Relaxed structures from a DFT study of Br2 adsorbed on TiN(111), with a full layer of NH in the places of the next N

They can include metastable forms and reference structures, such as a clean host or a free molecule. Learned potentials proposed many of the starting structures, and made any amorphous part.

A slab (Br2H12N48O12Ti48), relaxed in r2SCAN+rVV10 with the first 48 atoms held:
122
Lattice="10.3475 0 0 -5.1737 8.9612 0 0 0 27" pbc="T T F"
O 1.725 0 5
O 6.898 0 5
O -0.862 1.494 5
O 4.311 1.494 5
O 1.725 2.987 5
O 6.898 2.987 5
O -0.862 4.481 5
O 4.311 4.481 5
O -3.449 5.974 5
O 1.725 5.974 5
O -0.862 7.468 5
O 4.311 7.468 5
Ti 3.449 0 5.95
Ti 8.623 0 5.95
Ti 0.862 1.494 5.95
Ti 6.036 1.494 5.95
Ti -1.725 2.987 5.95
Ti 3.449 2.987 5.95
Ti 0.862 4.481 5.95
Ti 6.036 4.481 5.95
Ti -1.725 5.974 5.95
Ti 3.449 5.974 5.95
Ti -4.311 7.468 5.95
Ti 0.862 7.468 5.95
N 0 0 7.17
N 5.174 0 7.17
N 2.587 1.494 7.17
N 7.761 1.494 7.17
N 0 2.987 7.17
N 5.174 2.987 7.17
N -2.587 4.481 7.17
N 2.587 4.481 7.17
N 0 5.974 7.17
N 5.174 5.974 7.17
N -2.587 7.468 7.17
N 2.587 7.468 7.17
Ti 1.725 0 8.389
Ti 6.898 0 8.389
Ti -0.862 1.494 8.389
Ti 4.311 1.494 8.389
Ti 1.725 2.987 8.389
Ti 6.898 2.987 8.389
Ti -0.862 4.481 8.389
Ti 4.311 4.481 8.389
Ti -3.449 5.974 8.389
Ti 1.725 5.974 8.389
Ti -0.862 7.468 8.389
Ti 4.311 7.468 8.389
N 3.45 0.001 9.607
N 0.862 1.492 9.605
N 6.035 1.498 9.605
N -1.724 2.988 9.607
N 3.449 2.992 9.61
N 0.866 4.483 9.61
N 6.035 4.484 9.611
N -1.721 5.976 9.605
N 3.449 5.975 9.614
N 0.865 7.468 9.611
N 6.035 7.467 9.61
N 3.449 8.96 9.611
Ti 0.002 0.002 10.829
Ti 5.183 0.01 10.814
Ti 2.579 1.5 10.813
Ti 7.753 1.493 10.813
Ti 0.008 2.983 10.814
Ti 5.175 2.992 10.828
Ti -2.582 4.493 10.814
Ti 2.59 4.486 10.837
Ti 0.003 5.977 10.828
Ti 5.172 5.978 10.835
Ti -2.583 7.461 10.814
Ti 2.589 7.468 10.835
N 1.718 0.005 12.034
N -0.855 1.491 12.033
N 4.318 1.5 12.033
N 6.893 2.985 12.034
N -0.86 4.49 12.033
N -0.861 7.461 12.033
N 6.898 0.004 12.055
N 1.725 2.987 12.055
N 4.314 4.479 12.059
N -3.446 5.976 12.055
N 1.722 5.976 12.059
N 4.314 7.473 12.059
Ti 3.453 0.008 13.23
Ti -1.72 2.995 13.232
Ti 8.631 0.019 13.314
Ti 0.883 1.528 13.343
Ti 6.057 1.473 13.343
Ti 3.458 2.982 13.315
Ti 0.854 4.485 13.315
Ti 6.049 4.478 13.315
Ti -1.753 5.981 13.343
Ti 3.453 5.981 13.314
Ti -4.299 7.485 13.317
Ti 0.854 7.478 13.317
N 2.599 1.488 14.324
N 7.771 1.504 14.322
N -0.011 2.995 14.324
N 7.764 4.47 14.325
N -2.584 7.483 14.323
N -0.011 8.959 14.323
N 0.007 0.012 14.362
N 5.181 2.979 14.362
N 2.589 4.485 14.35
N -0.01 5.976 14.362
N 5.174 5.978 14.351
N 2.59 7.469 14.351
H 2.731 1.255 15.34
H 7.899 1.73 15.341
H -0.276 2.987 15.34
H 7.893 4.237 15.34
H -2.449 7.705 15.341
H -0.276 8.96 15.34
H 0.032 0.069 15.38
H 5.215 2.913 15.379
H 2.552 4.42 15.365
H -0.081 5.973 15.38
H 5.24 5.97 15.366
H 2.553 7.525 15.367
Br 8.615 2.964 17.055
Br -1.726 8.96 17.055

A slab (Br2H12N48O12Ti48), relaxed in r2SCAN+rVV10 with the first 48 atoms held:
122
Lattice="10.3475 0 0 -5.1737 8.9612 0 0 0 27" pbc="T T F"
O 1.725 0 5
O 6.898 0 5
O -0.862 1.494 5
O 4.311 1.494 5
O 1.725 2.987 5
O 6.898 2.987 5
O -0.862 4.481 5
O 4.311 4.481 5
O -3.449 5.974 5
O 1.725 5.974 5
O -0.862 7.468 5
O 4.311 7.468 5
Ti 3.449 0 5.95
Ti 8.623 0 5.95
Ti 0.862 1.494 5.95
Ti 6.036 1.494 5.95
Ti -1.725 2.987 5.95
Ti 3.449 2.987 5.95
Ti 0.862 4.481 5.95
Ti 6.036 4.481 5.95
Ti -1.725 5.974 5.95
Ti 3.449 5.974 5.95
Ti -4.311 7.468 5.95
Ti 0.862 7.468 5.95
N 0 0 7.17
N 5.174 0 7.17
N 2.587 1.494 7.17
N 7.761 1.494 7.17
N 0 2.987 7.17
N 5.174 2.987 7.17
N -2.587 4.481 7.17
N 2.587 4.481 7.17
N 0 5.974 7.17
N 5.174 5.974 7.17
N -2.587 7.468 7.17
N 2.587 7.468 7.17
Ti 1.725 0 8.389
Ti 6.898 0 8.389
Ti -0.862 1.494 8.389
Ti 4.311 1.494 8.389
Ti 1.725 2.987 8.389
Ti 6.898 2.987 8.389
Ti -0.862 4.481 8.389
Ti 4.311 4.481 8.389
Ti -3.449 5.974 8.389
Ti 1.725 5.974 8.389
Ti -0.862 7.468 8.389
Ti 4.311 7.468 8.389
N 8.63 0.001 9.611
N 0.862 1.486 9.614
N 6.038 1.497 9.608
N -1.718 2.979 9.601
N 3.457 2.998 9.6
N 0.864 4.48 9.608
N 6.036 4.487 9.614
N -1.731 5.98 9.611
N 3.454 5.976 9.612
N -4.313 7.469 9.613
N 0.851 7.468 9.594
N -1.732 8.957 9.611
Ti 2.61 1.526 10.796
Ti 7.776 1.497 10.832
Ti 0.001 2.974 10.832
Ti 5.174 3.004 10.832
Ti -2.565 4.454 10.795
Ti 2.602 4.481 10.83
Ti -0.01 5.983 10.819
Ti 2.552 7.47 10.786
Ti -0.01 8.956 10.816
Ti 5.194 6.017 10.886
Ti -2.635 7.471 10.879
Ti 5.192 8.926 10.882
N 1.745 0.032 12.028
N 6.902 0.001 12.031
N 4.308 1.496 12.042
N 1.728 2.988 12.046
N 6.901 2.99 12.046
N -0.865 4.481 12.044
N -3.427 5.944 12.028
N 1.728 5.977 12.031
N -0.877 7.469 12.029
N 4.274 7.47 12.028
N -0.857 1.488 12.051
N 4.316 4.489 12.051
Ti 0.891 1.47 13.243
Ti 6.066 4.513 13.244
Ti 3.47 6.025 13.248
Ti 3.473 8.921 13.247
Ti 3.418 0.002 13.255
Ti 6.026 1.479 13.305
Ti 3.453 3.013 13.318
Ti 8.628 2.972 13.314
Ti 0.848 4.507 13.307
Ti -1.758 5.984 13.256
Ti 0.853 7.475 13.262
N 5.177 0.006 14.301
N 2.594 1.505 14.341
N 7.758 1.483 14.338
N 0.005 2.987 14.336
N 5.178 2.991 14.335
N -2.581 4.473 14.341
N 2.586 4.495 14.339
N 0.003 5.974 14.303
N 2.574 7.469 14.329
N -0.037 0.086 14.503
N 5.137 5.895 14.499
N -2.451 7.471 14.533
Ti -4.281 7.471 15.067
H 10.007 0.574 15.348
H 7.67 1.402 15.347
H 5.231 2.924 15.348
H 0.055 3.04 15.349
H 2.495 4.563 15.349
H 4.834 5.404 15.343
H -0.028 6.166 15.327
H 2.437 7.466 15.34
H -0.027 8.766 15.324
H 2.626 1.446 15.355
H -2.552 4.521 15.356
H -1.867 7.47 15.406
Br -0.265 7.481 17.144
Br 6.003 7.468 17.418

A slab (Br2H12N48O12Ti48), relaxed in r2SCAN+rVV10 with the first 48 atoms held:
122
Lattice="10.3475 0 0 -5.1737 8.9612 0 0 0 27" pbc="T T F"
O 1.725 0 5
O 6.898 0 5
O -0.862 1.494 5
O 4.311 1.494 5
O 1.725 2.987 5
O 6.898 2.987 5
O -0.862 4.481 5
O 4.311 4.481 5
O -3.449 5.974 5
O 1.725 5.974 5
O -0.862 7.468 5
O 4.311 7.468 5
Ti 3.449 0 5.95
Ti 8.623 0 5.95
Ti 0.862 1.494 5.95
Ti 6.036 1.494 5.95
Ti -1.725 2.987 5.95
Ti 3.449 2.987 5.95
Ti 0.862 4.481 5.95
Ti 6.036 4.481 5.95
Ti -1.725 5.974 5.95
Ti 3.449 5.974 5.95
Ti -4.311 7.468 5.95
Ti 0.862 7.468 5.95
N 0 0 7.17
N 5.174 0 7.17
N 2.587 1.494 7.17
N 7.761 1.494 7.17
N 0 2.987 7.17
N 5.174 2.987 7.17
N -2.587 4.481 7.17
N 2.587 4.481 7.17
N 0 5.974 7.17
N 5.174 5.974 7.17
N -2.587 7.468 7.17
N 2.587 7.468 7.17
Ti 1.725 0 8.389
Ti 6.898 0 8.389
Ti -0.862 1.494 8.389
Ti 4.311 1.494 8.389
Ti 1.725 2.987 8.389
Ti 6.898 2.987 8.389
Ti -0.862 4.481 8.389
Ti 4.311 4.481 8.389
Ti -3.449 5.974 8.389
Ti 1.725 5.974 8.389
Ti -0.862 7.468 8.389
Ti 4.311 7.468 8.389
N 3.449 0.004 9.608
N 0.864 1.497 9.608
N 6.035 1.494 9.607
N -1.722 2.988 9.608
N 3.447 2.991 9.611
N 0.864 4.484 9.614
N 6.038 4.481 9.605
N -1.72 5.976 9.607
N 3.447 5.975 9.611
N -4.31 7.468 9.607
N 0.862 7.468 9.614
N 3.448 8.959 9.606
Ti -0.004 0.005 10.815
Ti 5.169 0.008 10.819
Ti 2.586 1.501 10.83
Ti 7.763 1.487 10.813
Ti 0.005 2.99 10.821
Ti 5.175 2.996 10.817
Ti -2.582 4.487 10.817
Ti 2.584 4.489 10.842
Ti 0.001 5.977 10.841
Ti 5.176 5.967 10.808
Ti -2.574 7.473 10.818
Ti 2.589 7.47 10.836
N 1.729 0.007 12.031
N 6.905 0.001 12.046
N 4.309 1.494 12.046
N 9.485 1.492 12.044
N 6.898 2.993 12.02
N -3.445 5.971 12.033
N 4.306 7.474 12.036
N 1.729 2.985 12.06
N -0.865 4.487 12.051
N 4.313 4.481 12.054
N 1.728 5.976 12.063
N -0.864 7.466 12.058
Ti -4.317 7.485 13.235
Ti 0.866 1.495 13.313
Ti 6.045 1.499 13.27
Ti -1.729 3.003 13.274
Ti 3.476 2.978 13.337
Ti 0.872 4.483 13.312
Ti 6.021 4.496 13.306
Ti 3.461 5.987 13.314
Ti 0.871 7.469 13.302
Ti -1.72 8.938 13.318
Ti 8.636 0.043 13.364
Ti -1.746 5.979 13.355
N 0.009 0.002 14.319
N 5.181 0.005 14.341
N 7.75 1.515 14.321
N -0.003 2.991 14.342
N 5.19 2.983 14.33
N 7.747 4.472 14.344
N 5.178 5.99 14.329
N -2.599 7.47 14.325
N 2.587 1.481 14.359
N 2.591 4.481 14.355
N 0.002 5.972 14.357
N 2.595 7.475 14.361
H 5.454 2.949 15.35
H 5.313 6.153 15.341
H -2.877 7.512 15.345
H -4.995 8.757 15.349
H 5.211 0.089 15.357
H 2.555 1.396 15.376
H 7.599 1.728 15.352
H -0.099 2.934 15.354
H 7.62 4.277 15.358
H 2.641 4.471 15.371
H -0.049 5.98 15.373
H 2.646 7.515 15.378
Br 6.847 2.759 17.06
Br -4.179 7.796 17.061

A slab (Br2H12N48O12Ti48), relaxed in r2SCAN+rVV10 with the first 48 atoms held:
122
Lattice="10.3475 0 0 -5.1737 8.9612 0 0 0 27" pbc="T T F"
O 1.725 0 5
O 6.898 0 5
O -0.862 1.494 5
O 4.311 1.494 5
O 1.725 2.987 5
O 6.898 2.987 5
O -0.862 4.481 5
O 4.311 4.481 5
O -3.449 5.974 5
O 1.725 5.974 5
O -0.862 7.468 5
O 4.311 7.468 5
Ti 3.449 0 5.95
Ti 8.623 0 5.95
Ti 0.862 1.494 5.95
Ti 6.036 1.494 5.95
Ti -1.725 2.987 5.95
Ti 3.449 2.987 5.95
Ti 0.862 4.481 5.95
Ti 6.036 4.481 5.95
Ti -1.725 5.974 5.95
Ti 3.449 5.974 5.95
Ti -4.311 7.468 5.95
Ti 0.862 7.468 5.95
N 0 0 7.17
N 5.174 0 7.17
N 2.587 1.494 7.17
N 7.761 1.494 7.17
N 0 2.987 7.17
N 5.174 2.987 7.17
N -2.587 4.481 7.17
N 2.587 4.481 7.17
N 0 5.974 7.17
N 5.174 5.974 7.17
N -2.587 7.468 7.17
N 2.587 7.468 7.17
Ti 1.725 0 8.389
Ti 6.898 0 8.389
Ti -0.862 1.494 8.389
Ti 4.311 1.494 8.389
Ti 1.725 2.987 8.389
Ti 6.898 2.987 8.389
Ti -0.862 4.481 8.389
Ti 4.311 4.481 8.389
Ti -3.449 5.974 8.389
Ti 1.725 5.974 8.389
Ti -0.862 7.468 8.389
Ti 4.311 7.468 8.389
N 3.449 0.006 9.611
N 8.623 0 9.607
N 0.865 1.497 9.61
N 6.035 1.495 9.609
N -1.72 2.989 9.605
N 3.448 2.988 9.614
N 0.864 4.482 9.614
N 6.036 4.48 9.609
N -1.722 5.976 9.607
N 3.448 5.972 9.608
N -4.311 7.467 9.604
N 0.861 7.471 9.608
Ti 5.174 0.007 10.831
Ti 2.584 1.502 10.842
Ti 7.764 1.504 10.815
Ti 0.003 2.988 10.833
Ti 5.174 2.987 10.821
Ti -2.576 4.478 10.813
Ti 2.589 4.485 10.842
Ti 0.001 5.986 10.82
Ti 5.171 5.977 10.819
Ti -2.59 7.473 10.816
Ti 2.581 7.462 10.818
Ti -5.163 8.959 10.808
N 6.893 0.001 12.032
N -0.862 1.504 12.035
N 6.903 2.988 12.045
N -0.864 4.476 12.045
N -3.452 5.978 12.02
N -0.859 7.472 12.046
N 4.315 7.464 12.034
N 1.726 0.001 12.053
N 4.314 1.491 12.06
N 1.724 2.987 12.062
N 4.311 4.487 12.052
N 1.729 5.976 12.059
Ti 8.624 0.019 13.233
Ti 0.856 1.497 13.313
Ti 6.047 1.496 13.316
Ti 3.455 2.987 13.312
Ti 0.867 4.481 13.302
Ti 6.037 4.499 13.275
Ti -1.722 5.978 13.268
Ti -4.305 7.497 13.309
Ti 0.891 7.457 13.32
Ti -1.719 8.942 13.335
Ti 8.591 3.006 13.363
Ti 3.467 6 13.353
N 10.335 0.006 14.327
N 7.759 1.49 14.319
N 5.175 2.993 14.342
N -2.596 4.501 14.32
N -0.005 5.972 14.342
N 5.191 5.983 14.346
N -2.587 7.454 14.328
N 2.595 7.481 14.326
N 2.588 1.493 14.354
N -0.006 2.985 14.361
N 2.592 4.48 14.357
N 0.014 8.957 14.36
H 7.857 1.24 15.348
H -2.687 7.206 15.35
H 2.7 7.736 15.347
H 4.936 8.935 15.338
H 2.559 1.44 15.37
H -0.078 2.957 15.377
H 5.266 3.041 15.356
H 2.597 4.521 15.373
H -2.703 4.74 15.352
H -0.108 5.981 15.356
H 5.409 5.995 15.361
H 0.089 8.937 15.377
Br 8.326 0.051 17.06
Br -3.178 5.911 17.063

A slab (Br2H12N48O12Ti48), relaxed in r2SCAN+rVV10 with the first 48 atoms held:
122
Lattice="10.3475 0 0 -5.1737 8.9612 0 0 0 27" pbc="T T F"
O 1.725 0 5
O 6.898 0 5
O -0.862 1.494 5
O 4.311 1.494 5
O 1.725 2.987 5
O 6.898 2.987 5
O -0.862 4.481 5
O 4.311 4.481 5
O -3.449 5.974 5
O 1.725 5.974 5
O -0.862 7.468 5
O 4.311 7.468 5
Ti 3.449 0 5.95
Ti 8.623 0 5.95
Ti 0.862 1.494 5.95
Ti 6.036 1.494 5.95
Ti -1.725 2.987 5.95
Ti 3.449 2.987 5.95
Ti 0.862 4.481 5.95
Ti 6.036 4.481 5.95
Ti -1.725 5.974 5.95
Ti 3.449 5.974 5.95
Ti -4.311 7.468 5.95
Ti 0.862 7.468 5.95
N 0 0 7.17
N 5.174 0 7.17
N 2.587 1.494 7.17
N 7.761 1.494 7.17
N 0 2.987 7.17
N 5.174 2.987 7.17
N -2.587 4.481 7.17
N 2.587 4.481 7.17
N 0 5.974 7.17
N 5.174 5.974 7.17
N -2.587 7.468 7.17
N 2.587 7.468 7.17
Ti 1.725 0 8.389
Ti 6.898 0 8.389
Ti -0.862 1.494 8.389
Ti 4.311 1.494 8.389
Ti 1.725 2.987 8.389
Ti 6.898 2.987 8.389
Ti -0.862 4.481 8.389
Ti 4.311 4.481 8.389
Ti -3.449 5.974 8.389
Ti 1.725 5.974 8.389
Ti -0.862 7.468 8.389
Ti 4.311 7.468 8.389
N 3.449 0.004 9.61
N 8.623 0.001 9.607
N 0.866 1.496 9.61
N 6.035 1.497 9.611
N -1.721 2.989 9.605
N 3.45 2.988 9.614
N 0.866 4.481 9.611
N 6.035 4.48 9.611
N -1.724 5.975 9.607
N 3.449 5.973 9.611
N 0.862 7.472 9.605
N 6.035 7.467 9.605
Ti 5.175 0.005 10.828
Ti 2.589 1.498 10.837
Ti 7.765 1.507 10.814
Ti 0.004 2.99 10.828
Ti 5.173 2.99 10.836
Ti -2.583 4.474 10.814
Ti 2.59 4.481 10.836
Ti 0.009 5.985 10.814
Ti 5.175 5.976 10.83
Ti -2.595 7.473 10.814
Ti 2.579 7.468 10.814
Ti -5.165 8.957 10.814
N -0.86 1.503 12.033
N -0.861 4.474 12.034
N 6.892 5.979 12.034
N -0.855 7.474 12.033
N 4.318 7.465 12.034
N 1.718 8.959 12.034
N 1.725 0 12.055
N 4.314 1.492 12.059
N 1.722 2.989 12.059
N 6.901 2.989 12.055
N 4.314 4.486 12.059
N 1.725 5.978 12.055
Ti 8.628 0.007 13.232
Ti -1.721 5.982 13.232
Ti 0.854 1.498 13.316
Ti 6.049 1.49 13.316
Ti 3.453 2.994 13.314
Ti 8.594 2.994 13.343
Ti 0.853 4.49 13.316
Ti 6.049 4.497 13.317
Ti 3.458 5.994 13.317
Ti 0.883 7.447 13.344
Ti -4.291 7.503 13.343
Ti -1.716 8.956 13.315
N 10.336 0.008 14.324
N 7.763 1.483 14.324
N -2.584 4.495 14.324
N -0.01 5.971 14.323
N -2.575 7.462 14.325
N 2.598 7.478 14.324
N 2.589 1.498 14.351
N -0.011 2.989 14.362
N 5.173 2.99 14.351
N 2.589 4.482 14.351
N 5.181 5.987 14.362
N 0.007 8.953 14.362
H 10.072 0.002 15.34
H 7.895 1.253 15.34
H -2.449 4.718 15.342
H -0.276 5.97 15.34
H -2.448 7.231 15.34
H 2.725 7.705 15.343
H 2.553 1.435 15.366
H -0.083 2.987 15.379
H 5.239 2.984 15.366
H 2.551 4.536 15.366
H 5.212 6.042 15.381
H 0.041 8.889 15.38
Br -1.721 5.956 17.054
Br 3.438 8.955 17.054

A slab (Br2H12N48O12Ti48), relaxed in r2SCAN+rVV10 with the first 48 atoms held:
122
Lattice="10.3475 0 0 -5.1737 8.9612 0 0 0 27" pbc="T T F"
O 1.725 0 5
O 6.898 0 5
O -0.862 1.494 5
O 4.311 1.494 5
O 1.725 2.987 5
O 6.898 2.987 5
O -0.862 4.481 5
O 4.311 4.481 5
O -3.449 5.974 5
O 1.725 5.974 5
O -0.862 7.468 5
O 4.311 7.468 5
Ti 3.449 0 5.95
Ti 8.623 0 5.95
Ti 0.862 1.494 5.95
Ti 6.036 1.494 5.95
Ti -1.725 2.987 5.95
Ti 3.449 2.987 5.95
Ti 0.862 4.481 5.95
Ti 6.036 4.481 5.95
Ti -1.725 5.974 5.95
Ti 3.449 5.974 5.95
Ti -4.311 7.468 5.95
Ti 0.862 7.468 5.95
N 0 0 7.17
N 5.174 0 7.17
N 2.587 1.494 7.17
N 7.761 1.494 7.17
N 0 2.987 7.17
N 5.174 2.987 7.17
N -2.587 4.481 7.17
N 2.587 4.481 7.17
N 0 5.974 7.17
N 5.174 5.974 7.17
N -2.587 7.468 7.17
N 2.587 7.468 7.17
Ti 1.725 0 8.389
Ti 6.898 0 8.389
Ti -0.862 1.494 8.389
Ti 4.311 1.494 8.389
Ti 1.725 2.987 8.389
Ti 6.898 2.987 8.389
Ti -0.862 4.481 8.389
Ti 4.311 4.481 8.389
Ti -3.449 5.974 8.389
Ti 1.725 5.974 8.389
Ti -0.862 7.468 8.389
Ti 4.311 7.468 8.389
N 3.449 0.001 9.607
N 8.623 0.002 9.607
N 0.864 1.494 9.607
N 6.035 1.499 9.608
N -1.723 2.989 9.607
N 3.451 2.99 9.613
N 0.868 4.482 9.608
N 6.035 4.481 9.614
N -1.723 5.975 9.607
N 3.451 5.973 9.614
N 0.863 7.47 9.607
N 6.035 7.465 9.608
Ti 5.175 0.01 10.819
Ti 2.587 1.494 10.813
Ti 7.757 1.501 10.818
Ti 0.008 2.993 10.819
Ti 5.174 2.991 10.842
Ti -2.582 4.484 10.813
Ti 2.591 4.483 10.842
Ti 0.008 5.975 10.818
Ti 5.175 5.976 10.844
Ti -2.59 7.467 10.819
Ti 2.587 7.473 10.813
Ti 5.175 8.958 10.819
N 6.897 0.006 12.042
N -0.861 1.495 12.02
N -0.857 4.482 12.042
N -0.862 7.469 12.02
N -3.45 8.959 12.042
N 4.319 1.495 12.052
N 1.722 2.994 12.052
N 6.897 2.983 12.052
N 4.312 4.482 12.064
N -3.451 5.981 12.052
N 1.722 5.97 12.052
N 4.319 7.47 12.052
Ti 3.464 0.015 13.279
Ti 8.639 0 13.279
Ti 0.868 1.513 13.278
Ti 3.454 2.995 13.307
Ti 8.616 2.988 13.279
Ti 6.039 4.487 13.307
Ti -1.732 5.987 13.279
Ti 3.453 5.98 13.307
Ti 0.867 7.462 13.278
Ti 6.058 1.471 13.37
Ti 0.832 4.488 13.37
Ti -4.29 7.505 13.371
N -0.004 0.021 14.333
N 2.588 1.495 14.336
N 7.781 1.49 14.334
N -0.013 2.976 14.333
N -2.584 4.483 14.336
N -0.013 5.99 14.333
N -2.566 7.474 14.334
N 2.588 7.471 14.335
N -0.003 8.944 14.333
N 5.176 2.987 14.359
N 2.586 4.483 14.359
N 5.177 5.979 14.359
H -0.13 0.249 15.353
H 2.538 1.41 15.351
H 8.04 1.479 15.353
H -0.15 2.751 15.352
H 5.199 2.941 15.376
H -2.491 4.478 15.351
H 2.534 4.479 15.376
H 5.197 6.015 15.376
H -0.152 6.21 15.353
H -2.307 7.478 15.354
H 2.536 7.549 15.351
H -0.127 8.712 15.352
Br -0.855 1.491 17.057
Br -0.855 7.468 17.057

A slab (Br2H12N48O12Ti48), relaxed in r2SCAN+rVV10 with the first 48 atoms held:
122
Lattice="10.3475 0 0 -5.1737 8.9612 0 0 0 27" pbc="T T F"
O 1.725 0 5
O 6.898 0 5
O -0.862 1.494 5
O 4.311 1.494 5
O 1.725 2.987 5
O 6.898 2.987 5
O -0.862 4.481 5
O 4.311 4.481 5
O -3.449 5.974 5
O 1.725 5.974 5
O -0.862 7.468 5
O 4.311 7.468 5
Ti 3.449 0 5.95
Ti 8.623 0 5.95
Ti 0.862 1.494 5.95
Ti 6.036 1.494 5.95
Ti -1.725 2.987 5.95
Ti 3.449 2.987 5.95
Ti 0.862 4.481 5.95
Ti 6.036 4.481 5.95
Ti -1.725 5.974 5.95
Ti 3.449 5.974 5.95
Ti -4.311 7.468 5.95
Ti 0.862 7.468 5.95
N 0 0 7.17
N 5.174 0 7.17
N 2.587 1.494 7.17
N 7.761 1.494 7.17
N 0 2.987 7.17
N 5.174 2.987 7.17
N -2.587 4.481 7.17
N 2.587 4.481 7.17
N 0 5.974 7.17
N 5.174 5.974 7.17
N -2.587 7.468 7.17
N 2.587 7.468 7.17
Ti 1.725 0 8.389
Ti 6.898 0 8.389
Ti -0.862 1.494 8.389
Ti 4.311 1.494 8.389
Ti 1.725 2.987 8.389
Ti 6.898 2.987 8.389
Ti -0.862 4.481 8.389
Ti 4.311 4.481 8.389
Ti -3.449 5.974 8.389
Ti 1.725 5.974 8.389
Ti -0.862 7.468 8.389
Ti 4.311 7.468 8.389
N 3.449 0.002 9.607
N 8.622 0.001 9.607
N 0.861 1.499 9.608
N 6.037 1.494 9.607
N -1.723 2.99 9.613
N 3.45 2.989 9.607
N 0.861 4.481 9.614
N 6.041 4.482 9.608
N -1.723 5.973 9.614
N 3.45 5.975 9.607
N -4.31 7.47 9.607
N 0.861 7.465 9.609
Ti 0.001 0.01 10.819
Ti 2.583 1.501 10.818
Ti 7.76 1.494 10.813
Ti -0.001 2.991 10.842
Ti 5.181 2.993 10.818
Ti -2.583 4.483 10.842
Ti 2.591 4.484 10.813
Ti 0 5.976 10.844
Ti 5.182 5.975 10.818
Ti -2.586 7.474 10.812
Ti 2.583 7.466 10.819
Ti 0.001 8.958 10.819
N 1.723 0.006 12.042
N 4.312 1.495 12.02
N 4.317 4.482 12.042
N 4.312 7.469 12.02
N 1.723 8.959 12.043
N -0.855 1.495 12.052
N 1.723 2.983 12.052
N 6.896 2.994 12.052
N -0.861 4.482 12.064
N 1.723 5.981 12.052
N 6.895 5.971 12.052
N -0.855 7.47 12.052
Ti 3.464 -0.001 13.279
Ti 8.638 0.015 13.279
Ti 6.041 1.514 13.279
Ti -1.72 2.995 13.307
Ti 3.442 2.987 13.278
Ti 0.866 4.488 13.307
Ti -1.721 5.98 13.307
Ti 3.441 5.987 13.279
Ti -4.308 7.462 13.279
Ti 0.884 1.471 13.371
Ti 6.005 4.487 13.37
Ti 0.883 7.505 13.371
N 5.169 0.021 14.334
N 2.606 1.49 14.333
N 7.761 1.495 14.336
N 5.16 2.976 14.333
N 2.589 4.483 14.335
N 5.161 5.99 14.334
N -2.586 7.471 14.336
N 2.607 7.475 14.334
N 5.17 8.944 14.333
N 0.003 2.987 14.36
N -2.588 4.483 14.36
N 0.003 5.979 14.359
H 5.042 0.247 15.353
H 7.711 1.409 15.351
H 2.869 1.48 15.353
H 5.021 2.753 15.352
H 0.025 2.941 15.376
H 2.683 4.477 15.351
H 7.707 4.479 15.376
H 0.024 6.015 15.376
H 5.021 6.21 15.354
H -2.637 7.548 15.351
H 2.868 7.48 15.353
H 5.047 8.714 15.352
Br 4.303 1.499 17.056
Br 4.31 7.466 17.057

A slab (Br2H12N48O12Ti48), relaxed in r2SCAN+rVV10 with the first 48 atoms held:
122
Lattice="10.3475 0 0 -5.1737 8.9612 0 0 0 27" pbc="T T F"
O 1.725 0 5
O 6.898 0 5
O -0.862 1.494 5
O 4.311 1.494 5
O 1.725 2.987 5
O 6.898 2.987 5
O -0.862 4.481 5
O 4.311 4.481 5
O -3.449 5.974 5
O 1.725 5.974 5
O -0.862 7.468 5
O 4.311 7.468 5
Ti 3.449 0 5.95
Ti 8.623 0 5.95
Ti 0.862 1.494 5.95
Ti 6.036 1.494 5.95
Ti -1.725 2.987 5.95
Ti 3.449 2.987 5.95
Ti 0.862 4.481 5.95
Ti 6.036 4.481 5.95
Ti -1.725 5.974 5.95
Ti 3.449 5.974 5.95
Ti -4.311 7.468 5.95
Ti 0.862 7.468 5.95
N 0 0 7.17
N 5.174 0 7.17
N 2.587 1.494 7.17
N 7.761 1.494 7.17
N 0 2.987 7.17
N 5.174 2.987 7.17
N -2.587 4.481 7.17
N 2.587 4.481 7.17
N 0 5.974 7.17
N 5.174 5.974 7.17
N -2.587 7.468 7.17
N 2.587 7.468 7.17
Ti 1.725 0 8.389
Ti 6.898 0 8.389
Ti -0.862 1.494 8.389
Ti 4.311 1.494 8.389
Ti 1.725 2.987 8.389
Ti 6.898 2.987 8.389
Ti -0.862 4.481 8.389
Ti 4.311 4.481 8.389
Ti -3.449 5.974 8.389
Ti 1.725 5.974 8.389
Ti -0.862 7.468 8.389
Ti 4.311 7.468 8.389
N 3.451 0.003 9.613
N 8.624 0.002 9.607
N 0.868 1.495 9.608
N 6.034 1.494 9.614
N -1.723 2.988 9.607
N 3.451 2.986 9.614
N 0.864 4.483 9.607
N 6.035 4.478 9.608
N -1.725 5.975 9.607
N 3.449 5.976 9.607
N -4.31 7.468 9.607
N 0.861 7.473 9.608
Ti 0.008 0.006 10.819
Ti 5.173 0.005 10.842
Ti 2.591 1.495 10.843
Ti 7.766 1.497 10.812
Ti 0.008 2.988 10.818
Ti 5.175 2.989 10.844
Ti 2.587 4.486 10.812
Ti 7.757 4.48 10.82
Ti 0.001 5.984 10.819
Ti 5.175 5.971 10.819
Ti -2.587 7.468 10.813
Ti 2.584 7.475 10.818
N -0.857 1.495 12.041
N -0.862 4.482 12.021
N 1.723 5.98 12.041
N 6.897 5.972 12.043
N 4.312 7.469 12.02
N 1.722 0.007 12.052
N 4.313 1.496 12.064
N 1.722 2.984 12.052
N 6.896 2.994 12.052
N 4.319 4.483 12.052
N -0.855 7.47 12.052
N 1.723 8.957 12.052
Ti 3.454 0.008 13.307
Ti 8.615 0 13.279
Ti 6.039 1.501 13.307
Ti -1.733 3 13.278
Ti 3.454 2.994 13.306
Ti 0.866 4.475 13.279
Ti -1.71 5.989 13.278
Ti 3.464 5.974 13.278
Ti -4.306 7.487 13.278
Ti 0.832 1.501 13.37
Ti 6.058 4.518 13.371
Ti 0.884 7.445 13.37
N 7.763 1.496 14.335
N -0.012 3.002 14.333
N -2.567 4.487 14.334
N 2.588 4.484 14.335
N -0.003 5.957 14.333
N 5.169 5.995 14.334
N -2.586 7.469 14.336
N 2.606 7.465 14.333
N 5.161 8.95 14.333
N 5.176 0 14.359
N 2.586 1.496 14.359
N 5.177 2.992 14.359
H 2.535 1.493 15.375
H 7.856 1.491 15.351
H 5.197 3.027 15.376
H -0.152 3.221 15.353
H -2.306 4.49 15.354
H 2.538 4.562 15.351
H -0.128 5.726 15.352
H 5.041 6.221 15.353
H -2.636 7.384 15.351
H 2.867 7.453 15.353
H 5.022 8.728 15.352
H 0.026 8.915 15.375
Br -0.863 4.477 17.058
Br 4.298 7.468 17.056
